Relaxed structures: Pmmn Cu3Al(001) on R-3c IrF3(0001)

2 cells of Cu3Al(001) on 2 of IrF3(0001), with [010] along [1-210]; the film is strained by +1.4% and −4.1% in the plane and +1.4% along its normal. The learned potential PET-MAD placed the film on the substrate, for up to three pairs of terminations. DFT then relaxed up to 6 Å on each side of the interface, with the rest of the substrate held and the rest of the film rigid, and the same atoms of each slab alone.

The interface (12 Al, 36 Cu, 48 F and 16 Ir atoms), relaxed in r2SCAN+rVV10:
112
Lattice="4.8882 0 0 0 8.4665 0 0 0 44.8" pbc="T T F"
F 3.887 3.085 6.981
F 3.041 5.854 7.059
Ir 4.754 4.928 7.219
F 1.517 3.816 7.344
F 0.719 6.734 7.4
F 3.094 8.405 7.397
F 0.977 1.347 7.583
Ir 0.244 2.783 8.527
Ir 2.38 7.048 8.504
F 4.062 7.103 9.632
F 4.108 1.48 9.658
F 1.608 5.569 9.709
F 4.16 4.165 9.832
F 1.685 8.415 9.793
F 1.693 2.677 9.872
Ir 4.886 0.01 10.863
Ir 2.465 4.212 10.908
F 0.789 1.455 12.038
F 3.309 2.822 12.038
F 0.789 4.19 12.038
F 3.234 5.688 12.038
F 0.865 7.056 12.038
F 3.234 8.423 12.038
Ir 2.444 1.411 13.171
Ir 0 5.644 13.171
F 1.579 0 14.305
F 4.099 1.367 14.305
F 1.655 2.866 14.305
F 4.023 4.233 14.305
F 1.655 5.601 14.305
F 4.099 7.099 14.305
Ir 0 2.822 15.439
Ir 2.444 7.056 15.439
F 3.234 0.044 16.572
F 0.865 1.411 16.572
F 3.234 2.778 16.572
F 0.789 4.277 16.572
F 3.309 5.644 16.572
F 0.789 7.012 16.572
Ir 0 0 17.706
Ir 2.444 4.233 17.706
F 1.603 2.767 18.799
F 4.109 4.213 18.814
F 1.642 5.679 18.833
F 4.083 1.44 18.859
F 4.014 7.105 18.88
F 1.628 8.412 18.891
Ir 2.438 1.403 20.023
Ir 4.871 5.662 19.968
F 0.853 4.144 20.976
F 3.144 5.756 20.978
F 3.25 2.894 21.081
F 0.845 1.329 21.25
F 0.745 7.101 21.159
F 3.254 0.093 21.312
Ir 0 2.866 22.24
Ir 2.363 7.059 22.331
F 4.031 4.43 23.073
F 1.515 5.558 23.298
F 1.55 2.816 23.498
F 3.933 7.114 23.637
F 4.06 1.674 23.694
F 1.571 8.075 23.821
Ir 2.698 4.465 24.689
Al 3.754 6.665 25.344
Al 3.75 2.236 25.359
Cu 1.314 2.473 25.826
Cu 1.311 6.589 25.805
Cu 4.698 4.474 26.382
Cu 0.094 0.262 26.543
Cu 2.561 0.28 26.594
Cu 2.185 4.532 26.961
Cu 4.841 2.369 27.936
Cu 4.835 6.615 27.91
Cu 2.408 2.34 28.068
Cu 2.407 6.688 28.072
Al 1.196 0.264 28.872
Cu 3.658 0.276 28.897
Cu 3.578 4.504 28.898
Al 1.073 4.504 28.992
Cu 1.201 2.362 30.347
Al 3.656 2.396 30.288
Al 3.66 6.612 30.283
Cu 1.202 6.64 30.352
Cu 2.413 0.271 31.179
Cu 4.853 0.268 31.178
Cu 2.413 4.504 31.179
Cu 4.853 4.501 31.178
Cu 2.409 2.384 32.588
Cu 4.858 2.388 32.588
Cu 2.409 6.617 32.588
Cu 4.858 6.622 32.588
Al 1.188 0.27 33.389
Cu 3.632 0.269 33.386
Al 1.188 4.503 33.389
Cu 3.632 4.502 33.386
Al 3.635 2.384 34.835
Al 3.635 6.618 34.835
Cu 1.191 2.385 34.858
Cu 1.191 6.618 34.858
Cu 2.414 0.266 35.608
Cu 4.856 0.267 35.609
Cu 2.414 4.5 35.608
Cu 4.856 4.5 35.609
Cu 2.422 2.383 37.128
Cu 4.859 2.384 37.126
Cu 2.422 6.616 37.128
Cu 4.859 6.617 37.126
Al 1.193 0.268 37.841
Cu 3.638 0.267 37.789
Al 1.193 4.501 37.841
Cu 3.638 4.5 37.789

The strained slab of Pmmn Cu3Al(001) alone (12 Al and 36 Cu atoms), relaxed in r2SCAN+rVV10:
48
Lattice="4.8882 0 0 0 8.4665 0 0 0 25.6" pbc="T T F"
Al 1.296 3.768 6.816
Al 1.296 8.001 6.816
Cu 3.74 3.768 6.857
Cu 3.74 8.001 6.857
Cu 0.07 1.651 7.506
Cu 2.524 1.651 7.506
Cu 0.07 5.885 7.506
Cu 2.524 5.885 7.506
Cu 0.069 3.769 9.041
Cu 2.52 3.768 9.042
Cu 0.069 8.002 9.041
Cu 2.52 8.002 9.042
Cu 1.295 1.652 9.775
Al 3.739 1.652 9.824
Cu 1.295 5.885 9.775
Al 3.739 5.885 9.824
Al 1.294 3.769 11.267
Cu 3.738 3.769 11.29
Al 1.294 8.003 11.267
Cu 3.738 8.003 11.29
Cu 0.074 1.655 12.096
Cu 2.514 1.652 12.095
Cu 0.074 5.888 12.096
Cu 2.514 5.885 12.095
Cu 0.07 3.768 13.505
Cu 2.519 3.772 13.505
Cu 0.07 8.001 13.505
Cu 2.519 8.005 13.505
Cu 1.294 1.653 14.303
Al 3.737 1.654 14.306
Cu 1.294 5.886 14.303
Al 3.737 5.887 14.306
Al 1.296 3.768 15.752
Cu 3.74 3.768 15.776
Al 1.296 8.002 15.752
Cu 3.74 8.002 15.776
Cu 0.075 1.65 16.526
Cu 2.517 1.651 16.526
Cu 0.075 5.883 16.526
Cu 2.517 5.884 16.526
Cu 0.083 3.767 18.046
Cu 2.52 3.768 18.044
Cu 0.083 8 18.046
Cu 2.52 8.001 18.044
Cu 1.299 1.651 18.706
Cu 1.299 5.884 18.706
Al 3.743 1.652 18.758
Al 3.743 5.885 18.758

The interface (12 Al, 36 Cu, 48 F and 16 Ir atoms), relaxed in r2SCAN+rVV10:
112
Lattice="4.8882 0 0 0 8.4665 0 0 0 44.8" pbc="T T F"
F 0.985 0.244 6.966
F 1.839 3.008 7.095
Ir 0.125 2.086 7.223
F 3.359 0.984 7.334
F 4.171 3.898 7.414
F 1.792 5.57 7.414
F 3.893 6.98 7.599
Ir 2.514 4.221 8.521
Ir 4.641 8.421 8.524
F 0.835 4.272 9.644
F 3.284 2.744 9.715
F 0.78 7.122 9.662
F 0.733 1.344 9.83
F 3.208 5.597 9.801
F 3.212 8.319 9.886
Ir 2.426 1.391 10.918
Ir 0.009 5.655 10.871
F 1.579 0 12.05
F 4.099 1.367 12.05
F 1.655 2.866 12.05
F 4.023 4.233 12.05
F 1.655 5.601 12.05
F 4.099 7.099 12.05
Ir 0 2.822 13.183
Ir 2.444 7.056 13.183
F 3.234 0.044 14.317
F 0.865 1.411 14.317
F 3.234 2.778 14.317
F 0.789 4.277 14.317
F 3.309 5.644 14.317
F 0.789 7.012 14.317
Ir 0 0 15.45
Ir 2.444 4.233 15.45
F 4.099 1.455 16.584
F 1.579 2.822 16.584
F 4.099 4.19 16.584
F 1.655 5.688 16.584
F 4.023 7.056 16.584
F 1.655 8.423 16.584
Ir 2.444 1.411 17.718
Ir 0 5.644 17.718
F 0.78 1.39 18.827
F 3.246 2.856 18.846
F 3.287 8.413 18.811
F 0.874 4.282 18.892
F 3.26 5.591 18.902
F 0.805 7.085 18.871
Ir 0.017 2.838 19.981
Ir 2.451 7.049 20.035
F 4.036 1.321 20.992
F 1.743 2.93 20.994
F 1.639 0.072 21.094
F 4.143 4.28 21.169
F 1.632 5.738 21.321
F 4.043 6.974 21.262
Ir 0.003 0.043 22.255
Ir 2.525 4.24 22.34
F 0.86 1.605 23.09
F 3.374 2.743 23.314
F 3.344 8.459 23.517
F 0.955 4.294 23.647
F 0.833 7.318 23.709
F 3.315 5.272 23.816
Ir 2.194 1.645 24.704
Al 1.134 3.84 25.353
Al 1.146 7.873 25.375
Cu 3.58 3.74 25.831
Cu 3.581 8.1 25.835
Cu 0.193 1.641 26.397
Cu 2.332 5.906 26.606
Cu 4.798 5.888 26.555
Cu 2.704 1.681 26.977
Cu 0.059 3.777 27.93
Cu 0.053 7.996 27.947
Cu 2.486 3.844 28.088
Cu 2.486 7.961 28.082
Cu 1.314 1.662 28.915
Cu 1.235 5.901 28.911
Al 3.697 5.888 28.886
Al 3.819 1.663 29.007
Al 1.235 3.771 30.299
Al 1.238 8.021 30.303
Cu 3.693 3.798 30.367
Cu 3.693 7.986 30.361
Cu 0.041 1.662 31.194
Cu 2.48 1.659 31.193
Cu 0.041 5.895 31.194
Cu 2.48 5.892 31.193
Cu 0.037 3.776 32.602
Cu 2.486 3.78 32.602
Cu 0.037 8.009 32.602
Cu 2.486 8.013 32.602
Cu 1.26 1.66 33.401
Al 3.704 1.661 33.404
Cu 1.26 5.893 33.401
Al 3.704 5.895 33.404
Al 1.263 3.776 34.849
Al 1.263 8.009 34.849
Cu 3.707 3.776 34.873
Cu 3.707 8.009 34.873
Cu 0.042 1.658 35.623
Cu 2.484 1.658 35.624
Cu 0.042 5.891 35.623
Cu 2.484 5.892 35.624
Cu 0.049 3.775 37.143
Cu 2.486 3.775 37.141
Cu 0.049 8.008 37.143
Cu 2.486 8.008 37.141
Cu 1.266 1.658 37.803
Cu 1.266 5.891 37.803
Al 3.709 1.659 37.856
Al 3.709 5.893 37.856

The interface (12 Al, 36 Cu, 48 F and 16 Ir atoms), relaxed in r2SCAN+rVV10:
112
Lattice="4.8882 0 0 0 8.4665 0 0 0 44.8" pbc="T T F"
F 0.985 0.244 7.056
F 1.839 3.008 7.184
Ir 0.125 2.086 7.313
F 3.359 0.984 7.424
F 4.171 3.898 7.504
F 1.792 5.57 7.504
F 3.893 6.98 7.689
Ir 2.514 4.221 8.61
Ir 4.641 8.421 8.614
F 0.835 4.272 9.733
F 3.284 2.744 9.805
F 0.78 7.122 9.752
F 0.733 1.344 9.92
F 3.208 5.597 9.891
F 3.212 8.319 9.976
Ir 2.426 1.391 11.008
Ir 0.009 5.655 10.961
F 1.579 0 12.139
F 4.099 1.367 12.139
F 1.655 2.866 12.139
F 4.023 4.233 12.139
F 1.655 5.601 12.139
F 4.099 7.099 12.139
Ir 0 2.822 13.273
Ir 2.444 7.056 13.273
F 3.234 0.044 14.407
F 0.865 1.411 14.407
F 3.234 2.778 14.407
F 0.789 4.277 14.407
F 3.309 5.644 14.407
F 0.789 7.012 14.407
Ir 0 0 15.54
Ir 2.444 4.233 15.54
F 4.099 1.455 16.674
F 1.579 2.822 16.674
F 4.099 4.19 16.674
F 1.655 5.688 16.674
F 4.023 7.056 16.674
F 1.655 8.423 16.674
Ir 2.444 1.411 17.808
Ir 0 5.644 17.808
F 0.778 1.394 18.926
F 3.234 2.864 18.945
F 0.865 4.238 18.944
F 0.773 7.114 18.928
F 3.303 8.461 18.942
F 3.237 5.589 18.953
Ir 4.885 2.833 20.077
Ir 2.42 7.052 20.065
F 1.718 2.827 21.122
F 1.621 0.055 21.166
F 4.011 1.414 21.192
F 1.534 5.652 21.202
F 4.042 6.976 21.234
F 4.067 4.249 21.265
Ir 4.848 0.006 22.309
Ir 2.384 4.227 22.361
F 0.781 1.455 23.404
F 3.221 8.435 23.445
F 3.222 2.857 23.509
F 0.69 6.988 23.5
F 0.74 4.374 23.57
F 2.86 5.559 23.908
Al 1.203 5.757 24.614
Ir 2.368 1.372 24.942
Cu 4.801 1.431 25.747
Cu 1.254 3.434 26.171
Cu 3.679 3.606 26.162
Cu 3.668 7.736 26.183
Cu 1.253 7.872 26.192
Cu 0.318 5.668 26.874
Al 2.594 1.455 27.212
Cu 2.427 3.646 28.422
Al 4.869 3.576 28.352
Al 4.87 7.798 28.365
Cu 2.428 7.751 28.455
Cu 3.693 5.693 29.191
Cu 1.227 1.461 29.269
Cu 3.706 1.46 29.335
Cu 1.239 5.694 29.273
Cu 1.179 3.574 30.665
Cu 3.62 3.601 30.669
Cu 1.178 7.818 30.676
Cu 3.623 7.791 30.679
Al 2.416 1.463 31.538
Cu 4.86 1.464 31.519
Al 2.416 5.696 31.538
Cu 4.86 5.697 31.519
Al 4.862 3.578 32.947
Al 4.862 7.812 32.947
Cu 2.417 3.579 32.965
Cu 2.417 7.812 32.965
Cu 1.192 1.462 33.757
Cu 3.643 1.461 33.757
Cu 1.192 5.695 33.757
Cu 3.643 5.695 33.757
Cu 1.193 3.578 35.208
Cu 3.649 3.578 35.209
Cu 1.193 7.811 35.208
Cu 3.649 7.811 35.209
Al 2.417 1.462 35.967
Cu 4.863 1.46 35.95
Al 2.417 5.695 35.967
Cu 4.863 5.693 35.95
Cu 2.425 3.575 37.492
Cu 2.425 7.809 37.492
Al 4.87 3.576 37.582
Al 4.87 7.809 37.582
Cu 1.209 1.458 38.145
Cu 3.64 1.458 38.143
Cu 1.209 5.691 38.145
Cu 3.64 5.691 38.143

The strained slab of Pmmn Cu3Al(001) alone (12 Al and 36 Cu atoms), relaxed in r2SCAN+rVV10:
48
Lattice="4.8882 0 0 0 8.4665 0 0 0 25.6" pbc="T T F"
Cu 1.12 3.605 6.865
Cu 3.582 3.605 6.865
Cu 1.12 7.838 6.865
Cu 3.582 7.838 6.865
Al 2.351 1.489 7.434
Al 2.351 5.722 7.434
Cu 4.795 1.489 7.524
Cu 4.795 5.722 7.524
Al 4.794 3.607 9.032
Al 4.794 7.84 9.032
Cu 2.35 3.607 9.063
Cu 2.35 7.839 9.063
Cu 1.131 1.49 9.814
Cu 3.569 1.49 9.815
Cu 1.131 5.724 9.815
Cu 3.569 5.724 9.815
Cu 1.13 3.607 11.269
Cu 3.569 3.608 11.269
Cu 1.13 7.841 11.269
Cu 3.569 7.841 11.269
Al 2.349 1.491 12.096
Cu 4.793 1.492 12.076
Al 2.349 5.724 12.096
Cu 4.793 5.725 12.076
Cu 2.35 3.607 13.522
Al 4.794 3.606 13.505
Cu 2.35 7.84 13.522
Al 4.794 7.84 13.505
Cu 1.125 1.49 14.315
Cu 3.575 1.489 14.315
Cu 1.125 5.723 14.315
Cu 3.575 5.723 14.315
Cu 1.125 3.606 15.766
Cu 3.582 3.606 15.766
Cu 1.125 7.839 15.766
Cu 3.582 7.839 15.766
Al 2.35 1.49 16.524
Cu 4.795 1.488 16.507
Al 2.35 5.723 16.524
Cu 4.795 5.721 16.507
Cu 2.358 3.603 18.049
Cu 2.358 7.837 18.049
Al 4.802 3.604 18.14
Al 4.802 7.837 18.14
Cu 1.141 1.486 18.703
Cu 3.573 1.486 18.7
Cu 1.141 5.719 18.703
Cu 3.573 5.719 18.7
